Relaxed structures from a DFT study of Hf on Ni's site at the antiphase boundary on (112) in NiAl (Pm-3m)

They can include metastable forms and reference structures, such as a clean host or a free molecule. Learned potentials proposed many of the starting structures, and made any amorphous part.

A guest at one site (Al84HfNi83), relaxed in r2SCAN:
168
Lattice="8.1003 0 0 0 9.9208 0 -2.0251 -2.4997 24.6949" pbc="T T T"
Al 2.031 0.821 0.503
Al 6.08 0.819 0.504
Ni 2.03 3.304 0.507
Ni 6.081 3.3 0.504
Al 2.032 5.782 0.501
Al 6.078 5.781 0.502
Ni 2.031 8.26 0.506
Ni 6.08 8.259 0.506
Ni 0.005 1.642 1.667
Ni 4.056 1.629 1.672
Al 0.005 4.119 1.665
Al 4.056 4.112 1.671
Ni 0.005 6.598 1.66
Ni 4.056 6.594 1.67
Al 0.006 9.079 1.663
Al 4.055 9.072 1.673
Ni 2.029 -0.028 2.833
Ni 6.083 -0.029 2.833
Al 2.032 2.453 2.83
Al 6.079 2.452 2.83
Ni 2.033 4.936 2.827
Ni 6.078 4.936 2.828
Al 2.032 7.414 2.831
Al 6.079 7.413 2.832
Al 0.005 0.794 3.991
Al 4.056 0.781 4.001
Ni 0.005 3.271 3.984
Ni 4.056 3.255 3.999
Al 4.056 5.744 4.004
Al 0.005 5.76 3.979
Ni 0.005 8.24 3.983
Ni 4.055 8.218 4.007
Ni 2.027 1.609 5.158
Ni 6.085 1.607 5.159
Al 2.035 4.092 5.15
Al 6.076 4.091 5.151
Ni 2.03 6.569 5.162
Ni 6.081 6.57 5.164
Al 2.03 9.048 5.16
Al 6.08 9.048 5.16
Ni 4.054 -0.071 6.332
Ni 0.006 -0.027 6.323
Al 0.006 2.433 6.319
Al 4.056 2.41 6.331
Ni 0.006 4.93 6.279
Ni 4.056 4.897 6.343
Al 0.005 7.401 6.314
Al 4.055 7.371 6.349
Al 2.024 0.756 7.485
Al 6.085 0.754 7.484
Ni 2.043 3.253 7.458
Ni 6.07 3.253 7.461
Al 2.039 5.733 7.501
Al 6.072 5.731 7.502
Ni 2.023 8.201 7.476
Ni 6.086 8.198 7.477
Al 0.007 4.111 8.54
Ni 0.006 6.587 8.648
Ni 4.054 1.517 8.675
Ni 0.006 1.624 8.71
Al 4.056 4.042 8.682
Ni 4.055 6.498 8.749
Al 0.005 9.032 8.651
Al 4.053 8.973 8.671
Al 2.135 2.404 9.749
Al 5.975 2.396 9.748
Ni 2.019 -0.064 9.791
Ni 6.084 -0.074 9.785
Ni 1.965 4.895 9.83
Ni 6.147 4.89 9.831
Al 2.038 7.443 9.82
Al 6.074 7.439 9.819
Al 4.056 0.54 10.962
Al -0.003 0.612 10.966
Al 4.057 5.524 10.985
Al 0.007 5.939 10.966
Ni 4.057 3.044 11.132
Ni 4.057 7.987 11.109
Ni 0.006 8.216 11.074
Hf 0.003 3.33 11.202
Ni 2.079 -0.68 12.31
Ni 6.032 -0.677 12.309
Ni 2.089 4.321 12.342
Ni 6.022 4.322 12.347
Al 2.113 1.769 12.419
Al 5.997 1.772 12.421
Al 2.089 6.794 12.431
Al 6.024 6.796 12.431
Al 0.006 -0.004 13.539
Ni 0.006 7.481 13.532
Al 4.055 0.028 13.59
Ni 0.006 2.497 13.598
Ni 4.055 2.549 13.65
Al 0.006 5.015 13.585
Al 4.055 4.997 13.63
Ni 4.056 7.519 13.63
Ni 2.019 0.884 14.7
Ni 6.091 0.885 14.7
Al 2.018 3.386 14.715
Al 6.093 3.387 14.716
Ni 2.036 5.872 14.701
Ni 6.074 5.872 14.7
Al 2.02 8.348 14.711
Al 6.092 8.348 14.711
Ni 0.006 -0.766 15.884
Ni 4.055 -0.788 15.908
Al 0.006 1.698 15.908
Al 4.055 1.69 15.895
Ni 0.005 4.183 15.918
Ni 4.055 4.162 15.924
Al 0.005 6.671 15.869
Al 4.056 6.659 15.904
Al 2.026 5.007 17.048
Al 6.084 5.008 17.047
Ni 2.028 7.483 17.045
Ni 6.082 7.484 17.045
Al 2.029 0.043 17.05
Al 6.082 0.043 17.05
Ni 2.031 2.522 17.055
Ni 6.08 2.522 17.054
Al 0.005 -1.62 18.211
Al 4.055 -1.628 18.22
Ni 0.005 0.858 18.221
Ni 4.055 0.854 18.214
Al 0.005 3.34 18.225
Al 4.056 3.33 18.23
Ni 0.005 5.825 18.214
Ni 4.055 5.803 18.218
Ni 2.031 -0.804 19.382
Ni 6.079 -0.804 19.38
Al 2.03 1.676 19.383
Al 6.081 1.676 19.383
Ni 2.033 4.162 19.385
Ni 6.079 4.162 19.384
Al 2.031 6.638 19.378
Al 6.08 6.638 19.376
Al 0.005 0.014 20.546
Al 4.055 0.013 20.545
Ni 0.005 2.496 20.544
Ni 4.055 2.491 20.548
Al 0.006 4.976 20.544
Al 4.055 4.974 20.549
Ni 0.005 7.451 20.536
Ni 4.056 7.453 20.543
Al 2.029 -1.65 21.709
Al 6.081 -1.649 21.708
Ni 2.031 0.828 21.712
Ni 6.079 0.831 21.71
Al 2.029 3.31 21.71
Al 6.081 3.311 21.708
Ni 2.032 5.793 21.709
Ni 6.079 5.794 21.705
Ni 0.005 -0.833 22.868
Ni 4.055 -0.833 22.872
Al 0.005 1.647 22.872
Al 4.055 1.646 22.873
Ni 0.005 4.127 22.87
Ni 4.055 4.126 22.871
Al 0.005 6.609 22.871
Al 4.055 6.608 22.873
Al 2.029 -0.019 24.038
Al 6.082 -0.016 24.035
Ni 2.03 2.46 24.037
Ni 6.08 2.465 24.037
Al 2.03 4.943 24.036
Al 6.081 4.947 24.031
Ni 2.03 7.423 24.038
Ni 6.081 7.426 24.035

A guest at one site (Al84HfNi83), relaxed in r2SCAN:
168
Lattice="8.1003 0 0 0 9.9208 0 -2.0251 -2.4997 24.6949" pbc="T T T"
Al 2.025 0.818 0.501
Al 6.076 0.817 0.503
Ni 2.025 3.297 0.502
Ni 6.075 3.297 0.503
Al 2.026 5.778 0.497
Al 6.075 5.776 0.502
Ni 2.025 8.259 0.498
Ni 6.076 8.257 0.502
Ni 0 1.634 1.662
Ni 4.05 1.633 1.661
Al -0.001 4.111 1.666
Al 4.051 4.112 1.665
Ni 0.001 6.589 1.661
Ni 4.049 6.59 1.663
Al -0.001 9.072 1.66
Al 4.052 9.072 1.66
Ni 2.025 -0.036 2.822
Ni 6.076 -0.038 2.83
Al 2.025 2.446 2.826
Al 6.076 2.444 2.831
Ni 2.025 4.93 2.825
Ni 6.075 4.924 2.837
Al 2.025 7.404 2.819
Al 6.075 7.402 2.824
Al 0.001 0.782 3.986
Al 4.05 0.783 3.985
Ni 0.003 3.254 3.992
Ni 4.048 3.255 3.991
Al -0.002 5.736 3.99
Al 4.051 5.737 3.99
Ni 0.005 8.212 3.976
Ni 4.045 8.214 3.975
Al 2.025 4.08 5.147
Al 2.024 9.042 5.141
Al 6.076 9.034 5.142
Ni 2.026 1.606 5.161
Ni 6.076 1.592 5.167
Al 6.075 4.069 5.16
Ni 2.024 6.571 5.155
Ni 6.074 6.557 5.159
Ni 0 -0.067 6.291
Ni 4.05 -0.066 6.287
Al -0.003 2.407 6.343
Al 4.054 2.408 6.342
Ni 0.002 4.877 6.31
Ni 4.048 4.879 6.309
Al 0.003 7.359 6.31
Al 4.044 7.361 6.308
Ni 6.072 8.171 7.448
Al 2.026 0.782 7.452
Al 6.074 0.762 7.478
Ni 6.076 3.213 7.506
Ni 2.027 3.259 7.47
Al 2.024 5.709 7.459
Al 6.075 5.695 7.471
Ni 2.022 8.227 7.483
Al -0.06 8.956 8.596
Al 4.101 8.958 8.591
Al -0.01 4.036 8.673
Al 4.063 4.038 8.672
Ni -0.024 6.492 8.662
Ni 4.073 6.495 8.66
Ni 0.028 1.542 8.765
Ni 4.022 1.544 8.764
Ni 6.065 -0.151 9.685
Al 2.024 7.232 9.719
Al 6.075 2.492 9.836
Al 2.031 2.63 9.835
Ni 2.027 4.924 9.771
Ni 6.075 4.924 9.774
Al 6.075 7.382 9.811
Hf 2.022 -0.073 10.131
Al -0.013 5.609 10.97
Al 4.065 5.616 10.97
Ni 3.999 8.155 11.049
Al -0.346 0.708 11.082
Al 4.384 0.72 11.089
Ni -0.006 3.113 11.123
Ni 4.066 3.13 11.128
Ni 0.052 8.15 11.052
Ni 6.073 -0.599 12.343
Ni 2.023 4.362 12.28
Ni 6.082 4.414 12.277
Al 2.025 1.842 12.394
Al 2.024 6.845 12.37
Al 6.078 6.852 12.417
Ni 2.03 -0.659 12.535
Al 6.078 2 12.537
Al -0.008 0.054 13.622
Al 4.061 0.051 13.627
Ni 0.02 2.559 13.636
Ni 4.033 2.553 13.636
Al 0.001 4.998 13.56
Al 4.053 4.992 13.556
Ni 0.015 7.532 13.571
Ni 4.038 7.526 13.568
Ni 2.025 0.929 14.72
Ni 6.076 0.925 14.734
Al 2.026 3.416 14.701
Al 6.077 3.433 14.744
Ni 2.028 5.881 14.651
Ni 6.075 5.886 14.675
Al 6.076 8.364 14.718
Al 2.027 8.34 14.788
Ni -0.006 -0.757 15.925
Ni 4.059 -0.758 15.928
Al 0.003 1.73 15.907
Al 4.049 1.729 15.908
Ni 0.005 4.21 15.897
Ni 4.048 4.208 15.896
Al 0.003 6.686 15.871
Al 4.049 6.685 15.871
Al 2.026 5.027 17.034
Al 6.076 5.028 17.041
Ni 6.075 7.497 17.048
Al 2.026 0.062 17.065
Al 6.076 0.06 17.066
Ni 2.026 2.542 17.051
Ni 6.076 2.537 17.07
Ni 2.026 7.492 17.072
Al 0 -1.61 18.227
Al 4.051 -1.611 18.229
Ni -0.001 0.874 18.225
Ni 4.053 0.874 18.226
Al 0.002 3.357 18.218
Al 4.05 3.357 18.219
Ni 0.002 5.83 18.2
Ni 4.049 5.83 18.201
Ni 2.025 -0.782 19.395
Ni 6.076 -0.786 19.394
Al 2.026 1.693 19.383
Al 6.076 1.692 19.388
Ni 2.025 4.171 19.378
Ni 6.076 4.177 19.378
Al 2.026 6.649 19.384
Al 6.076 6.651 19.376
Ni 0.001 2.507 20.541
Ni 4.051 2.506 20.542
Al 0.001 4.987 20.541
Al 4.05 4.987 20.541
Ni -0.001 7.464 20.546
Ni 4.052 7.463 20.548
Al 0 0.026 20.55
Al 4.05 0.025 20.55
Al 2.025 -1.641 21.71
Al 6.076 -1.641 21.71
Ni 2.025 0.839 21.711
Ni 6.075 0.841 21.713
Al 2.026 3.321 21.705
Al 6.076 3.322 21.706
Ni 2.025 5.802 21.708
Ni 6.076 5.801 21.705
Ni 0 -0.828 22.874
Ni 4.051 -0.83 22.873
Al 0.001 1.654 22.871
Al 4.05 1.653 22.872
Ni 0.001 4.133 22.866
Ni 4.05 4.133 22.867
Al 0 6.612 22.871
Al 4.051 6.611 22.873
Al 2.026 -0.014 24.034
Al 6.074 -0.014 24.035
Ni 2.026 2.464 24.031
Ni 6.075 2.465 24.032
Al 2.026 4.945 24.032
Al 6.075 4.946 24.031
Ni 2.025 7.428 24.033
Ni 6.076 7.427 24.032

A guest at one site (Al84HfNi83), relaxed in r2SCAN:
168
Lattice="8.1003 0 0 0 9.9208 0 -2.0251 -2.4997 24.6949" pbc="T T T"
Al 2.022 0.843 0.49
Al 6.071 0.844 0.489
Ni 2.023 3.326 0.484
Ni 6.069 3.328 0.483
Al 2.024 5.806 0.489
Al 6.068 5.807 0.487
Ni 2.018 8.283 0.494
Ni 6.075 8.284 0.492
Al -0.004 4.164 1.638
Ni -0.004 6.642 1.644
Ni -0.003 1.68 1.655
Ni 4.046 1.679 1.655
Al 4.047 4.162 1.654
Ni 4.046 6.644 1.674
Al -0.004 9.118 1.656
Al 4.047 9.118 1.657
Ni 2.011 0.032 2.823
Ni 6.082 0.031 2.824
Al 2.023 2.516 2.81
Al 6.069 2.515 2.81
Ni 2.018 4.994 2.821
Ni 6.075 4.994 2.821
Al 2.018 7.472 2.824
Al 6.075 7.471 2.824
Ni -0.004 3.355 3.947
Al -0.004 0.865 3.992
Al 4.046 0.861 3.964
Ni 4.046 3.34 3.984
Al -0.004 5.836 3.975
Al 4.047 5.821 3.996
Ni -0.004 8.32 4.009
Ni 4.047 8.291 3.989
Ni 2.035 1.701 5.128
Ni 6.057 1.701 5.128
Al 2.006 9.129 5.15
Al 2.028 4.186 5.16
Al 6.065 4.185 5.16
Ni 2.012 6.659 5.157
Ni 6.081 6.658 5.158
Al 6.088 9.128 5.15
Ni 4.047 -0.001 6.232
Al -0.004 2.591 6.216
Al 4.047 2.547 6.334
Ni 4.047 5 6.334
Ni -0.004 5.062 6.288
Al 4.047 7.478 6.34
Ni -0.004 0.1 6.408
Al -0.003 7.505 6.353
Al 2.177 0.858 7.413
Al 5.917 0.858 7.414
Ni 1.998 3.343 7.546
Ni 6.096 3.343 7.548
Al 2.03 5.881 7.489
Al 6.063 5.881 7.489
Ni 2.035 8.334 7.505
Ni 6.059 8.334 7.505
Al -0.003 4.348 8.629
Al 4.047 -0.749 8.694
Al 4.046 4.265 8.657
Ni 4.046 6.726 8.747
Al -0.003 8.979 8.731
Hf -0.003 1.708 8.822
Ni 4.045 1.792 8.79
Ni -0.004 6.669 8.789
Ni 2.016 0.254 9.784
Ni 6.078 0.25 9.782
Ni 2.03 5.247 9.797
Ni 6.061 5.244 9.796
Al 2.044 7.68 9.888
Al 6.049 7.677 9.888
Al 2.179 2.864 10.001
Al 5.913 2.859 10
Al 4.048 0.699 11.013
Al -0.005 5.424 11.034
Al 4.046 5.642 11.007
Ni -0.004 2.909 11.13
Ni 4.047 8.15 11.145
Al -0.004 0.316 11.152
Ni -0.003 7.822 11.192
Ni 4.047 3.133 11.36
Ni 1.96 4.249 12.242
Ni 6.133 4.248 12.24
Ni 1.975 -0.738 12.264
Ni 6.119 -0.739 12.263
Al 1.978 1.733 12.394
Al 6.116 1.733 12.395
Al 1.983 6.696 12.379
Al 6.108 6.695 12.38
Al 4.047 -0.165 13.516
Al 4.047 4.789 13.513
Ni 4.045 7.3 13.531
Ni 4.047 2.315 13.624
Ni -0.004 2.419 13.626
Al -0.005 4.868 13.59
Ni -0.005 7.406 13.62
Al -0.004 -0.092 13.655
Ni 2.039 5.736 14.65
Ni 2.043 0.775 14.67
Ni 6.049 0.774 14.67
Al 2.026 3.27 14.682
Al 6.067 3.27 14.683
Ni 6.052 5.737 14.653
Al 2.034 8.224 14.684
Al 6.057 8.224 14.685
Al 4.045 6.549 15.845
Ni -0.004 -0.911 15.9
Ni 4.046 -0.891 15.859
Al -0.004 1.587 15.882
Al 4.046 1.583 15.888
Ni -0.004 4.062 15.886
Ni 4.046 4.064 15.862
Al -0.004 6.543 15.868
Al 2.024 -0.055 17.027
Al 6.068 -0.055 17.027
Ni 2.025 2.426 17.029
Ni 6.068 2.425 17.031
Al 2.025 4.909 17.015
Al 6.068 4.908 17.015
Ni 2.027 7.379 17.022
Ni 6.065 7.377 17.02
Al -0.004 -1.709 18.204
Al 4.046 -1.695 18.191
Ni -0.005 0.771 18.193
Ni 4.046 0.784 18.201
Al -0.004 3.254 18.201
Al 4.046 3.267 18.195
Ni -0.004 5.726 18.187
Ni 4.046 5.748 18.181
Ni 2.023 -0.858 19.37
Ni 6.069 -0.858 19.368
Al 2.019 1.62 19.359
Al 6.072 1.619 19.36
Ni 2.021 4.105 19.362
Ni 6.071 4.106 19.361
Al 2.021 6.58 19.356
Al 6.071 6.58 19.355
Al -0.005 -0.03 20.526
Al 4.047 -0.024 20.527
Ni -0.004 2.45 20.527
Ni 4.046 2.459 20.52
Al -0.003 4.932 20.524
Al 4.045 4.938 20.52
Ni -0.004 7.411 20.526
Ni 4.046 7.417 20.521
Al 2.021 -1.677 21.693
Al 6.072 -1.676 21.692
Ni 2.019 0.802 21.688
Ni 6.072 0.808 21.697
Al 2.021 3.286 21.688
Al 6.071 3.287 21.686
Ni 2.02 5.767 21.689
Ni 6.072 5.767 21.687
Ni 4.046 4.116 22.847
Ni -0.005 -0.844 22.854
Ni 4.048 -0.843 22.851
Al -0.001 1.637 22.854
Al 4.043 1.638 22.851
Ni -0.003 4.114 22.851
Al -0.004 6.596 22.857
Al 4.045 6.598 22.855
Al 2.022 -0.011 24.019
Al 6.071 -0.011 24.02
Ni 2.021 2.47 24.016
Ni 6.072 2.468 24.01
Al 2.022 4.95 24.024
Al 6.071 4.951 24.015
Ni 2.021 7.429 24.022
Ni 6.072 7.432 24.02

A guest at one site (Al84HfNi83), relaxed in r2SCAN:
168
Lattice="8.1003 0 0 0 9.9208 0 -2.0251 -2.4997 24.6949" pbc="T T T"
Al 2.025 0.678 0.497
Al 6.077 0.831 0.506
Hf 2.027 3.329 0.494
Ni 6.077 3.333 0.518
Al 6.077 5.826 0.508
Al 2.027 5.98 0.522
Ni 2.026 8.29 0.513
Ni 6.076 8.289 0.512
Ni 0.04 1.74 1.66
Ni 4.012 1.741 1.661
Ni -0.014 6.683 1.708
Ni 4.067 6.684 1.708
Al -0.01 9.139 1.69
Al 4.063 9.139 1.69
Al -0.142 4.242 1.793
Al 4.196 4.244 1.793
Ni 6.077 0.082 2.844
Ni 2.027 4.965 2.827
Ni 2.027 0.031 2.879
Al 6.077 2.527 2.882
Ni 6.078 5.076 2.945
Al 2.027 7.49 2.879
Al 6.077 7.521 2.874
Al 2.026 2.472 3.048
Al -0.008 0.877 4.049
Al 4.06 0.877 4.049
Ni 0.007 8.329 4.036
Ni 4.046 8.331 4.036
Ni -0.013 3.364 4.079
Ni 4.066 3.364 4.078
Al 0.015 5.859 4.066
Al 4.039 5.86 4.066
Ni 6.077 1.722 5.216
Al 2.027 4.195 5.23
Al 6.077 4.205 5.234
Ni 2.027 6.66 5.209
Ni 6.077 6.69 5.213
Al 2.026 9.147 5.216
Al 6.076 9.165 5.202
Ni 2.027 1.69 5.281
Ni 0.005 0.065 6.39
Ni 4.047 0.065 6.39
Al -0.003 2.536 6.405
Al 4.055 2.537 6.405
Ni 0.009 5.029 6.395
Ni 4.044 5.03 6.395
Al 0.002 7.503 6.386
Al 4.051 7.504 6.386
Al 6.076 0.894 7.547
Ni 2.026 3.37 7.547
Ni 6.077 3.382 7.536
Al 6.076 5.859 7.546
Ni 2.026 8.328 7.541
Ni 6.077 8.341 7.519
Al 2.026 0.882 7.575
Al 2.026 5.851 7.552
Al 0 -0.802 8.723
Al 4.052 -0.802 8.724
Al 0 4.159 8.726
Al 4.052 4.159 8.726
Ni 0.005 6.653 8.749
Ni -0.001 1.69 8.763
Ni 4.053 1.689 8.763
Ni 4.047 6.652 8.751
Ni 2.026 0.092 9.847
Ni 6.076 0.095 9.829
Ni 2.026 5.05 9.832
Ni 6.076 5.058 9.825
Al 6.076 7.567 9.85
Al 2.026 2.604 9.864
Al 6.076 2.609 9.859
Al 2.026 7.563 9.861
Al -0.004 0.695 11.004
Al 4.056 0.696 11.007
Al 0 5.66 10.998
Al 4.052 5.658 11
Ni 0.001 3.162 11.124
Ni 4.051 3.163 11.126
Ni -0.001 8.126 11.119
Ni 4.052 8.125 11.12
Ni 2.025 -0.656 12.272
Ni 6.076 -0.645 12.265
Ni 2.025 4.309 12.264
Ni 6.076 4.318 12.257
Al 2.024 1.812 12.382
Al 6.078 1.822 12.382
Al 2.026 6.774 12.383
Al 6.076 6.782 12.379
Al 0.001 -0.091 13.527
Al 4.05 -0.096 13.529
Al 0 4.87 13.52
Al 4.052 4.866 13.523
Ni 0.001 2.42 13.558
Ni 4.05 2.412 13.554
Ni 0.001 7.381 13.552
Ni 4.05 7.377 13.556
Ni 2.025 0.823 14.631
Ni 6.076 0.824 14.628
Ni 2.026 5.78 14.63
Ni 6.076 5.784 14.628
Al 2.028 3.315 14.654
Al 6.073 3.317 14.654
Al 2.026 8.273 14.662
Al 6.076 8.275 14.66
Ni 0.001 -0.861 15.848
Al 0 1.619 15.829
Al 4.051 1.615 15.832
Ni 0.001 4.098 15.835
Ni 4.05 4.093 15.846
Al 0.001 6.58 15.829
Al 4.051 6.575 15.838
Ni 4.051 -0.869 15.852
Al 2.027 -0.03 16.988
Al 6.075 -0.03 16.987
Ni 2.029 2.445 16.98
Ni 6.072 2.446 16.98
Al 2.028 4.933 16.989
Al 6.073 4.933 16.988
Ni 2.023 7.402 16.994
Ni 6.08 7.403 16.993
Ni 0.001 0.797 18.148
Al 0.001 3.284 18.138
Al 0.001 -1.687 18.162
Al 4.051 -1.694 18.167
Ni 4.051 0.788 18.158
Al 4.051 3.272 18.167
Ni 4.05 5.749 18.176
Ni 0.001 5.76 18.153
Ni 2.019 -0.856 19.325
Ni 6.084 -0.857 19.325
Al 2.03 1.626 19.313
Al 6.072 1.626 19.313
Ni 2.022 4.109 19.329
Ni 6.081 4.109 19.328
Al 2.025 6.58 19.331
Al 6.077 6.58 19.331
Ni 0.001 2.479 20.425
Al 0.001 -0.03 20.478
Al 4.051 -0.039 20.473
Ni 4.051 2.442 20.497
Al 0.001 4.94 20.494
Al 4.051 4.921 20.507
Ni 0.001 7.425 20.505
Ni 4.051 7.395 20.497
Al 2.012 -1.703 21.648
Al 6.091 -1.703 21.648
Ni 2.042 0.79 21.634
Ni 6.061 0.789 21.635
Al 2.036 3.283 21.664
Al 6.066 3.282 21.664
Ni 2.019 5.747 21.674
Ni 6.082 5.745 21.673
Al 0.002 1.692 22.647
Ni 4.051 -0.925 22.756
Al 4.051 1.63 22.832
Ni 0.001 4.124 22.833
Al 0.001 6.587 22.836
Al 4.051 6.554 22.838
Ni 0.002 -0.803 22.885
Ni 4.051 4.075 22.865
Al 2.182 -0.089 23.921
Al 5.921 -0.091 23.922
Ni 6.118 2.412 24.05
Al 2.038 4.938 24.022
Al 6.065 4.938 24.022
Ni 2.041 7.394 24.004
Ni 6.06 7.392 24.003
Ni 1.986 2.413 24.051

A guest at one site (Al84HfNi83), relaxed in r2SCAN:
168
Lattice="8.1003 0 0 0 9.9208 0 -2.0251 -2.4997 24.6949" pbc="T T T"
Al 2.011 0.855 0.522
Al 6.084 0.856 0.522
Ni 2.062 3.38 0.499
Ni 6.031 3.381 0.5
Ni 2.006 8.322 0.545
Ni 6.089 8.324 0.546
Al 1.874 5.881 0.623
Al 6.221 5.884 0.623
Ni -0.002 1.718 1.676
Ni 4.048 1.669 1.708
Al -0.003 4.164 1.714
Ni 4.048 6.598 1.659
Al 4.047 9.127 1.711
Al -0.003 9.159 1.708
Ni -0.002 6.714 1.78
Al 4.046 4.106 1.891
Ni 2.029 0.049 2.874
Ni 6.066 0.05 2.874
Al 2.013 2.512 2.881
Al 6.082 2.513 2.881
Ni 2.006 5.005 2.914
Ni 6.088 5.005 2.913
Al 2.036 7.495 2.897
Al 6.059 7.496 2.897
Al -0.003 0.874 4.04
Ni -0.003 3.349 4.043
Ni -0.003 8.316 4.043
Ni 4.047 8.287 4.036
Al 4.047 0.855 4.053
Ni 4.048 3.312 4.115
Al -0.003 5.835 4.073
Al 4.048 5.825 4.069
Ni 2.026 1.696 5.223
Ni 6.068 1.696 5.222
Al 2.018 4.175 5.228
Al 6.077 4.176 5.228
Ni 2.03 6.66 5.226
Ni 6.065 6.661 5.226
Al 2.024 9.141 5.209
Al 6.071 9.142 5.209
Ni -0.002 0.049 6.37
Ni 4.047 0.038 6.395
Al -0.003 2.519 6.388
Al 4.047 2.508 6.417
Ni -0.003 5.01 6.391
Ni 4.047 5.002 6.402
Al -0.003 7.485 6.388
Al 4.047 7.478 6.393
Al 2.019 0.87 7.549
Al 6.075 0.87 7.549
Ni 2.019 3.354 7.543
Ni 6.076 3.353 7.543
Ni 2.025 8.317 7.529
Ni 6.07 8.317 7.531
Al 2.021 5.833 7.551
Al 6.074 5.834 7.551
Al -0.003 -0.82 8.715
Al 4.047 -0.825 8.724
Al -0.003 4.139 8.723
Al 4.048 4.134 8.728
Ni -0.003 6.632 8.747
Ni -0.003 1.671 8.752
Ni 4.047 1.666 8.76
Ni 4.047 6.625 8.751
Ni 2.021 0.071 9.832
Ni 6.073 0.073 9.83
Ni 2.022 5.03 9.83
Ni 6.072 5.034 9.831
Al 2.019 2.581 9.858
Al 6.075 2.583 9.861
Al 2.021 7.542 9.85
Al 6.074 7.545 9.855
Al -0.003 0.677 10.999
Al 4.047 0.671 11.003
Al -0.003 5.639 10.996
Al 4.046 5.635 10.999
Ni -0.001 3.146 11.12
Ni 4.045 3.139 11.115
Ni 0 8.105 11.114
Ni 4.045 8.1 11.112
Ni 2.024 -0.672 12.266
Ni 6.07 -0.677 12.264
Ni 2.024 4.289 12.263
Ni 6.07 4.282 12.258
Al 2.023 1.793 12.379
Al 6.072 1.789 12.382
Al 2.022 6.757 12.375
Al 6.072 6.751 12.379
Al -0.005 -0.117 13.523
Al 4.049 -0.114 13.528
Ni -0.002 2.394 13.547
Ni 4.047 2.398 13.548
Al -0.006 4.845 13.517
Al 4.05 4.847 13.52
Ni -0.004 7.355 13.548
Ni 4.048 7.357 13.547
Ni 2.022 0.803 14.627
Ni 6.073 0.796 14.632
Al 2.022 3.294 14.65
Ni 2.022 5.762 14.618
Ni 6.073 5.757 14.626
Al 6.073 3.289 14.655
Al 6.072 8.248 14.663
Al 2.022 8.253 14.654
Ni 0 -0.889 15.847
Ni 4.045 -0.889 15.849
Al -0.004 1.594 15.827
Al 4.049 1.595 15.827
Ni -0.007 4.075 15.835
Ni 4.05 4.074 15.835
Al -0.006 6.558 15.829
Al 4.05 6.558 15.829
Al 2.022 -0.05 16.985
Al 6.072 -0.057 16.99
Ni 2.022 2.426 16.976
Ni 6.072 2.418 16.987
Al 2.022 4.921 16.96
Al 6.072 4.909 16.99
Ni 2.022 7.39 16.983
Ni 6.072 7.379 17.008
Al -0.002 -1.714 18.169
Al 4.046 -1.713 18.169
Ni 0.004 0.767 18.152
Ni 4.04 0.768 18.152
Al -0.008 3.252 18.151
Al 4.052 3.253 18.151
Ni 0.001 5.731 18.156
Ni 4.043 5.732 18.155
Ni 2.022 -0.859 19.342
Ni 6.072 -0.888 19.335
Al 2.022 1.603 19.308
Al 6.072 1.593 19.305
Ni 2.022 4.116 19.263
Ni 6.072 4.079 19.335
Al 2.022 6.573 19.325
Al 6.072 6.554 19.338
Al 0.01 -0.068 20.481
Al 4.033 -0.067 20.481
Ni -0.019 2.423 20.465
Ni 4.064 2.423 20.464
Al -0.012 4.915 20.497
Al 4.056 4.916 20.497
Ni 0.003 7.378 20.504
Ni 4.04 7.379 20.504
Al 2.023 3.323 21.485
Ni 6.072 0.714 21.598
Al 2.022 -1.699 21.667
Al 6.072 -1.731 21.67
Ni 2.022 0.832 21.719
Al 6.072 3.264 21.664
Ni 6.072 5.71 21.702
Ni 2.022 5.759 21.67
Ni -0.02 -0.897 22.832
Ni 4.063 -0.895 22.833
Al -0.152 1.544 22.756
Al 4.196 1.546 22.755
Ni 0.039 4.046 22.878
Ni 4.006 4.047 22.879
Al -0.015 6.572 22.856
Al 4.059 6.572 22.856
Al 2.021 -0.186 24.021
Al 6.072 -0.033 24.035
Hf 2.022 2.465 24.036
Ni 6.072 2.464 24.036
Al 6.072 4.961 24.038
Ni 2.022 7.425 24.036
Ni 6.072 7.424 24.037
Al 2.023 5.115 24.052
